Relaxed structures from a DFT study of the midpoint of the slip by 1/6[11-2] on (111) in a random fcc Ir0.5Pt0.5 alloy

They can include metastable forms and reference structures, such as a clean host or a free molecule. Learned potentials proposed many of the starting structures, and made any amorphous part.

The alloy (36 Ir and 36 Pt atoms), relaxed in r2SCAN with the slip held at 50% of its length:
72
Lattice="8.2552 -4.7662 0 0 9.5323 0 0.6879 0.3972 13.5733" pbc="T T T"
Ir 8.305 -1.534 1.141
Pt 1.396 0.81 1.129
Ir 6.876 0.817 1.083
Ir 5.474 3.153 1.121
Pt 8.254 3.178 1.119
Ir 1.349 5.527 1.147
Pt 4.115 5.535 1.133
Pt 6.863 5.565 1.125
Pt 5.498 -1.572 1.157
Ir 4.163 0.804 1.157
Ir 2.748 3.168 1.17
Pt 2.759 7.921 1.159
Ir 1.431 3.992 3.339
Pt 8.237 -3.167 3.363
Ir 4.105 -0.826 3.421
Pt 6.882 -0.793 3.368
Pt 2.767 1.578 3.39
Pt 5.509 1.583 3.375
Pt 8.288 1.596 3.373
Ir 4.096 3.981 3.374
Pt 6.856 3.971 3.374
Ir 2.774 6.337 3.398
Ir 5.44 6.359 3.409
Ir 1.417 8.732 3.396
Pt 6.842 -2.376 5.641
Ir 2.798 -0.015 5.606
Ir 5.468 0.006 5.611
Pt 8.285 0.003 5.625
Pt 1.396 2.393 5.63
Ir 4.152 2.37 5.614
Pt 5.455 4.75 5.624
Pt 8.256 4.728 5.61
Ir 2.772 4.777 5.598
Ir 4.116 7.173 5.642
Ir 6.86 2.358 5.653
Pt 1.398 7.16 5.655
Pt 1.373 0.779 7.847
Pt 6.9 0.775 7.849
Ir 5.486 -1.6 7.858
Ir 8.243 -1.568 7.871
Pt 4.129 0.766 7.858
Pt 2.757 3.209 7.863
Pt 5.526 3.181 7.887
Ir 8.267 3.155 7.903
Ir 1.398 5.562 7.877
Ir 4.093 5.62 7.878
Pt 6.854 5.57 7.879
Ir 2.751 7.929 7.881
Ir 2.779 6.359 10.046
Pt 8.246 -3.183 10.09
Ir 4.105 -0.865 10.084
Pt 6.833 -0.798 10.12
Ir 4.146 4.011 10.079
Ir 5.453 6.318 10.136
Ir 1.4 8.714 10.051
Pt 2.755 1.596 10.171
Pt 5.502 1.596 10.17
Pt 8.28 1.627 10.181
Pt 1.383 3.994 10.174
Ir 6.887 3.99 10.151
Ir 4.868 -1.984 12.396
Pt 0.697 0.387 12.386
Pt 3.48 0.369 12.448
Pt 3.416 5.161 12.424
Ir 6.202 5.174 12.44
Pt 2.051 7.505 12.394
Pt 7.574 -1.963 12.464
Ir 6.213 0.414 12.524
Ir 2.043 2.816 12.516
Pt 4.796 2.806 12.479
Ir 7.524 2.789 12.47
Ir 0.653 5.16 12.532

The alloy (36 Ir and 36 Pt atoms), relaxed in r2SCAN with the slip held at 50% of its length:
72
Lattice="8.2548 -4.7659 0 0 9.5319 0 -0.6879 0.3972 13.5693" pbc="T T T"
Pt 6.205 -3.55 1.243
Pt 0.714 1.189 1.227
Pt 0.704 6.017 1.241
Ir 2.083 -1.167 1.262
Pt 7.562 -1.148 1.264
Ir 3.437 1.122 1.272
Ir 6.16 1.191 1.327
Pt 4.799 3.524 1.29
Ir 2.066 3.572 1.251
Ir 7.566 3.591 1.276
Pt 3.447 5.93 1.261
Ir 4.807 -1.165 1.353
Ir 4.767 -2.749 3.512
Pt 7.545 -2.743 3.548
Ir 3.462 -0.417 3.508
Ir 6.161 -0.389 3.549
Pt 2.057 2.013 3.528
Pt 4.795 1.99 3.546
Pt 7.596 1.955 3.527
Ir 0.699 4.371 3.507
Ir 3.402 4.398 3.522
Pt 6.183 4.392 3.499
Ir 2.092 6.744 3.533
Pt 0.727 9.108 3.514
Ir 4.796 0.407 5.738
Ir 7.563 0.352 5.731
Pt 2.047 5.134 5.742
Pt 4.807 5.161 5.736
Pt 7.603 -4.373 5.784
Pt 6.175 -1.951 5.783
Pt 3.405 -1.945 5.778
Ir 2.074 0.415 5.755
Ir 0.714 2.785 5.815
Ir 3.421 2.767 5.769
Pt 6.209 2.759 5.79
Ir 0.687 7.535 5.786
Pt 6.218 -3.541 8.037
Ir 2.025 -1.169 8.004
Ir 4.794 -1.181 8.032
Ir 7.637 -1.205 7.996
Ir 0.679 1.202 8.007
Pt 3.415 1.151 7.989
Pt 6.2 1.156 7.995
Ir 2.055 3.555 8.018
Pt 4.794 3.571 8.025
Ir 7.596 3.586 7.996
Pt 0.703 5.962 7.999
Pt 3.444 5.982 8.046
Pt 6.188 -0.45 10.22
Pt 0.706 -0.389 10.241
Ir 3.437 -0.439 10.249
Pt 7.593 1.982 10.246
Ir 0.723 4.344 10.227
Ir 7.554 -2.76 10.279
Pt 2.067 1.993 10.253
Pt 4.812 1.969 10.286
Ir 3.391 4.42 10.264
Pt 6.185 4.371 10.257
Ir 2.087 6.746 10.297
Ir 4.796 6.761 10.262
Ir 7.618 -4.36 12.496
Pt 3.445 -1.971 12.52
Ir 6.215 -2.032 12.451
Ir 2.027 0.401 12.524
Pt 7.579 0.376 12.476
Ir 0.662 2.771 12.472
Pt 3.395 2.778 12.534
Ir 2.02 5.131 12.475
Pt 4.806 5.165 12.504
Ir 0.738 7.577 12.483
Pt 4.808 0.384 12.575
Pt 6.227 2.788 12.581

The alloy (36 Ir and 36 Pt atoms), relaxed in r2SCAN with the slip held at 50% of its length:
72
Lattice="8.2548 -4.7659 0 0 9.5319 0 0 -0.7943 13.5657" pbc="T T T"
Ir 2.785 -1.55 1.145
Ir 4.144 0.762 1.135
Ir 0.03 7.948 1.135
Pt 6.868 -3.994 1.172
Pt 8.253 -1.59 1.218
Ir 5.511 -1.543 1.197
Pt 1.418 0.794 1.165
Ir 6.854 0.805 1.167
Pt 5.468 3.122 1.225
Ir 2.74 3.181 1.196
Pt 1.379 5.607 1.175
Pt 4.101 5.566 1.198
Pt 8.226 -3.918 3.515
Ir 4.146 -1.638 3.489
Ir 6.826 -1.589 3.543
Pt 2.754 0.815 3.516
Pt 5.488 0.81 3.483
Ir 1.39 3.198 3.524
Ir 4.084 3.211 3.519
Pt 6.889 3.213 3.473
Pt 0.019 5.531 3.505
Ir 5.451 5.573 3.526
Pt 1.416 7.933 3.466
Ir 2.794 5.531 3.561
Ir 2.754 -0.775 5.745
Ir 5.484 -0.777 5.729
Ir 8.251 -0.83 5.736
Pt 5.497 3.964 5.734
Pt 6.874 -3.14 5.772
Ir 1.395 1.596 5.798
Ir 4.109 1.564 5.758
Pt 6.895 1.557 5.773
Pt 2.737 3.944 5.754
Ir 1.374 6.351 5.78
Pt 4.099 6.404 5.783
Pt 0.033 8.721 5.774
Ir 5.487 -2.378 8.02
Ir 1.367 0.015 7.984
Pt 4.1 -0.04 7.972
Pt 6.883 -0.041 7.986
Ir 0.067 2.376 7.991
Ir 2.745 2.366 8.008
Pt 5.491 2.379 8.005
Pt 1.39 4.77 8.005
Pt 4.136 4.785 8.036
Pt 6.91 4.803 8.029
Ir 0.022 7.16 7.99
Ir 2.706 7.172 7.99
Ir 4.118 -1.631 10.219
Pt 6.879 -1.645 10.224
Pt 2.748 0.798 10.245
Ir 1.407 3.147 10.239
Pt 0.027 5.555 10.238
Pt 1.392 7.941 10.238
Ir 0.001 0.809 10.274
Pt 5.493 0.792 10.265
Ir 4.081 3.229 10.254
Pt 6.876 3.195 10.258
Ir 2.774 5.547 10.289
Ir 5.485 5.576 10.252
Ir 6.894 -3.233 12.478
Ir 2.739 -0.799 12.487
Pt 5.504 -0.817 12.501
Ir 1.346 1.583 12.465
Pt 4.092 1.606 12.506
Pt 6.922 1.607 12.525
Ir 2.701 3.936 12.475
Pt 0.008 3.951 12.48
Pt 5.487 3.976 12.481
Ir 1.42 6.378 12.506
Pt 4.123 6.357 12.478
Ir 0.049 8.76 12.502

The alloy (36 Ir and 36 Pt atoms), relaxed in r2SCAN with the slip held at 50% of its length:
72
Lattice="8.2548 -4.7659 0 0 9.5319 0 0.6879 0.3972 13.5669" pbc="T T T"
Ir 8.277 3.166 1.125
Pt 6.887 5.556 1.124
Ir 5.52 -1.554 1.201
Pt 8.259 -1.556 1.18
Pt 1.391 0.802 1.151
Ir 4.112 0.751 1.161
Ir 6.851 0.792 1.185
Pt 5.477 3.13 1.177
Ir 2.743 3.189 1.176
Pt 1.392 5.599 1.15
Pt 4.12 5.554 1.165
Ir 2.777 7.975 1.16
Pt 8.231 -3.143 3.446
Ir 4.118 -0.818 3.374
Ir 6.831 -0.791 3.397
Pt 8.264 1.533 3.404
Pt 2.759 1.627 3.44
Pt 5.498 1.583 3.444
Ir 4.137 4.027 3.416
Pt 6.871 3.994 3.38
Ir 2.776 6.347 3.424
Ir 5.451 6.404 3.372
Pt 1.395 8.696 3.406
Ir 1.408 3.98 3.454
Pt 4.789 -1.94 5.738
Ir 3.46 0.407 5.742
Ir 6.194 0.423 5.747
Ir 4.774 2.76 5.734
Pt 7.581 2.754 5.738
Pt 3.419 5.121 5.719
Pt 6.178 5.17 5.694
Pt 7.554 -1.932 5.756
Pt 0.72 0.374 5.759
Ir 2.059 2.777 5.804
Ir 0.7 5.142 5.751
Ir 2.073 7.523 5.763
Pt 7.601 -3.531 8.015
Ir 3.397 -1.18 7.977
Ir 6.174 -1.184 8.022
Ir 2.047 1.201 7.994
Pt 4.78 1.151 7.974
Pt 7.564 1.161 7.979
Ir 0.75 3.567 8.007
Ir 3.428 3.556 7.996
Pt 6.176 3.577 7.986
Pt 2.086 5.956 7.995
Pt 4.841 5.982 8.017
Ir 0.715 8.347 7.984
Ir 6.175 -2.768 10.249
Pt 7.561 -0.45 10.221
Pt 2.087 -0.399 10.238
Ir 4.805 -0.445 10.218
Pt 3.439 1.993 10.237
Ir 2.097 4.338 10.236
Ir 4.765 4.42 10.227
Pt 7.563 4.387 10.231
Pt 0.71 6.743 10.225
Ir 0.694 2.004 10.265
Pt 6.181 1.984 10.258
Ir 3.461 6.739 10.264
Pt 4.809 -1.978 12.487
Ir 7.577 -2.035 12.468
Ir 0.732 0.41 12.481
Ir 3.422 0.4 12.49
Pt 6.184 0.385 12.515
Ir 2.033 2.774 12.471
Pt 4.776 2.785 12.498
Pt 7.618 2.789 12.517
Pt 0.698 5.148 12.474
Ir 3.399 5.133 12.451
Pt 6.177 5.154 12.456
Ir 2.113 7.575 12.505

The alloy (36 Ir and 36 Pt atoms), relaxed in r2SCAN with the slip held at 50% of its length:
72
Lattice="8.2548 -4.7659 0 0 9.5319 0 -0.6879 0.3972 13.5676" pbc="T T T"
Pt 6.887 -3.969 1.125
Ir 2.784 -1.569 1.145
Pt 1.402 0.799 1.13
Pt 1.391 5.599 1.135
Ir 0.027 7.933 1.119
Ir 5.51 -1.562 1.194
Ir 4.124 0.742 1.155
Ir 6.844 0.796 1.199
Pt 5.479 3.142 1.178
Pt -0.006 3.217 1.167
Ir 2.735 3.192 1.161
Pt 4.119 5.552 1.169
Ir 5.47 -3.148 3.375
Ir 4.143 -0.814 3.383
Ir 6.843 -0.789 3.413
Pt -0.014 1.618 3.422
Pt 2.741 1.618 3.396
Pt 5.485 1.589 3.421
Ir 1.381 3.983 3.415
Ir 4.097 4.008 3.403
Pt 6.882 3.99 3.38
Pt 0.013 6.33 3.389
Ir 2.787 6.344 3.414
Pt 1.402 8.71 3.373
Ir 2.769 0.009 5.609
Ir 5.49 0.005 5.622
Ir 4.117 2.354 5.608
Ir -0.019 4.741 5.62
Pt 5.481 4.765 5.635
Ir 1.388 7.14 5.614
Pt 4.099 -2.342 5.656
Pt 6.875 -2.343 5.653
Pt 0.029 0.01 5.707
Ir 1.414 2.372 5.705
Pt 6.902 2.38 5.692
Pt 2.703 4.721 5.667
Pt 3.397 1.143 7.941
Pt 0.719 5.964 7.936
Ir 2.021 8.357 7.934
Pt 6.235 -3.536 7.996
Ir 4.826 -1.189 7.986
Ir 7.605 -1.169 7.993
Ir 0.676 1.204 8.008
Pt 6.184 1.159 7.964
Pt 4.807 3.545 7.957
Ir 2.035 3.552 8.029
Ir 7.58 3.598 8.017
Pt 3.476 5.971 7.999
Ir 4.793 -2.763 10.24
Pt 0.718 -0.404 10.228
Ir 3.437 -0.444 10.19
Pt 6.184 -0.449 10.216
Pt 2.069 1.991 10.25
Pt 7.594 1.972 10.223
Ir 0.726 4.338 10.214
Ir 3.387 4.423 10.229
Pt 6.177 4.389 10.23
Ir 7.572 -2.772 10.253
Pt 4.8 1.993 10.253
Ir 2.081 6.742 10.259
Ir 2.022 5.139 12.441
Pt 4.803 5.159 12.447
Ir 7.612 -4.356 12.476
Pt 3.435 -1.978 12.474
Ir 6.208 -2.038 12.453
Ir 2.052 0.394 12.478
Pt 4.812 0.381 12.5
Pt 7.577 0.382 12.46
Ir 0.651 2.775 12.457
Pt 3.4 2.788 12.499
Pt 6.236 2.786 12.514
Ir 0.729 7.576 12.49

The alloy (36 Ir and 36 Pt atoms), relaxed in r2SCAN with the slip held at 50% of its length:
72
Lattice="8.2548 -4.7659 0 0 9.5319 0 0 -0.7943 13.5705" pbc="T T T"
Pt 6.886 -3.974 1.12
Ir 2.777 -1.562 1.14
Ir 4.121 0.745 1.14
Pt 1.395 0.804 1.119
Ir 2.742 3.191 1.144
Pt 1.388 5.607 1.137
Ir 0.02 7.944 1.105
Ir 5.515 -1.572 1.177
Ir 6.85 0.792 1.18
Pt 5.48 3.137 1.161
Pt 0.002 3.212 1.162
Pt 4.12 5.548 1.152
Ir 5.461 -3.136 3.364
Pt 8.235 -3.138 3.417
Pt 1.402 -0.829 3.379
Ir 4.139 -0.805 3.365
Ir 6.842 -0.779 3.395
Pt 2.748 1.608 3.398
Pt 5.483 1.584 3.413
Ir 1.394 3.977 3.404
Ir 4.101 4 3.397
Pt 6.876 3.991 3.367
Pt 0.018 6.318 3.396
Ir 2.783 6.347 3.395
Pt 6.863 -2.354 5.644
Pt 4.096 -2.343 5.616
Ir 8.252 -0.052 5.616
Pt 0.029 0.004 5.645
Ir 2.754 0.013 5.633
Ir 5.488 0.008 5.612
Ir 4.108 2.378 5.622
Pt 6.897 2.365 5.649
Pt 2.74 4.74 5.631
Pt 5.494 4.778 5.614
Ir 1.377 7.126 5.643
Ir 1.403 2.384 5.684
Ir 2.725 -1.553 7.844
Ir 0.037 7.963 7.848
Ir 5.487 -1.571 7.86
Ir 1.356 0.805 7.869
Pt 4.089 0.77 7.852
Pt 6.899 0.754 7.887
Pt 5.476 3.131 7.893
Ir 0.057 3.175 7.859
Ir 2.729 3.161 7.904
Pt 1.402 5.591 7.893
Pt 4.144 5.577 7.945
Pt 6.904 -3.968 7.95
Ir 4.117 -1.643 10.156
Pt 6.866 -1.622 10.163
Pt 2.731 0.808 10.201
Pt 5.487 0.815 10.217
Ir 1.408 3.153 10.213
Ir 4.081 3.236 10.209
Pt 6.887 3.208 10.174
Pt 0.039 5.536 10.236
Pt 1.404 7.932 10.196
Ir 8.251 -3.97 10.267
Ir 2.778 5.532 10.291
Ir 5.488 5.562 10.277
Ir 1.35 1.588 12.444
Ir 2.715 3.942 12.444
Pt 5.497 3.957 12.444
Ir 0.04 8.755 12.449
Ir 6.895 -3.209 12.473
Ir 2.734 -0.794 12.478
Pt 5.495 -0.812 12.489
Pt 4.09 1.581 12.477
Pt 6.924 1.586 12.499
Pt 0.01 3.948 12.476
Ir 1.414 6.392 12.491
Pt 4.12 6.371 12.478

The alloy (36 Ir and 36 Pt atoms), relaxed in r2SCAN with the slip held at 50% of its length:
72
Lattice="8.2548 -4.7659 0 0 9.5319 0 0.6879 0.3972 13.5661" pbc="T T T"
Ir 4.12 0.741 1.123
Pt 1.399 0.794 1.127
Pt 5.479 3.145 1.145
Ir 2.734 3.182 1.131
Ir 8.272 3.168 1.109
Pt 1.389 5.607 1.137
Pt 4.122 5.557 1.13
Pt 6.891 5.561 1.13
Ir 2.779 7.967 1.132
Ir 5.515 -1.567 1.169
Pt 8.254 -1.548 1.162
Ir 6.851 0.797 1.172
Ir 5.46 6.386 3.347
Pt 8.245 -3.139 3.421
Ir 4.139 -0.813 3.361
Ir 6.835 -0.784 3.394
Pt 2.753 1.614 3.398
Pt 5.479 1.589 3.391
Pt 8.27 1.557 3.377
Ir 1.391 3.984 3.385
Ir 4.094 3.998 3.366
Pt 6.877 3.99 3.362
Ir 2.788 6.352 3.393
Pt 1.408 8.705 3.378
Pt 6.868 -2.35 5.643
Ir 2.754 0.015 5.624
Ir 5.484 0.008 5.595
Ir 8.246 -0.047 5.597
Ir 4.107 2.366 5.624
Pt 6.903 2.359 5.645
Pt 2.733 4.738 5.605
Pt 5.498 4.768 5.594
Pt 8.29 4.763 5.649
Ir 1.378 7.14 5.648
Pt 4.096 7.188 5.625
Ir 1.401 2.396 5.693
Pt 4.096 0.753 7.84
Pt 6.875 0.751 7.849
Ir 5.494 -1.579 7.871
Ir 8.325 -1.598 7.882
Ir 1.378 0.805 7.864
Ir 2.743 3.165 7.881
Pt 5.48 3.167 7.855
Ir 8.286 3.19 7.86
Pt 1.377 5.574 7.866
Pt 4.123 5.58 7.883
Pt 6.916 5.593 7.896
Ir 2.721 7.964 7.879
Pt 6.9 -0.858 10.132
Ir 4.138 -0.832 10.086
Pt 2.773 1.622 10.14
Pt 5.504 1.574 10.129
Pt 8.279 1.582 10.11
Ir 1.4 3.935 10.09
Ir 4.098 4.048 10.107
Pt 6.856 3.973 10.104
Ir 5.456 6.367 10.08
Pt 1.403 8.744 10.136
Ir 8.225 -3.188 10.158
Ir 2.763 6.346 10.177
Pt 4.799 -1.967 12.427
Ir 3.411 0.386 12.449
Pt 4.766 2.794 12.43
Pt 0.703 5.127 12.432
Ir 3.413 5.136 12.448
Pt 6.182 5.189 12.404
Ir 7.605 -2.026 12.486
Ir 0.72 0.417 12.461
Pt 6.2 0.384 12.485
Ir 2.041 2.759 12.455
Pt 7.607 2.788 12.473
Ir 2.092 7.554 12.475
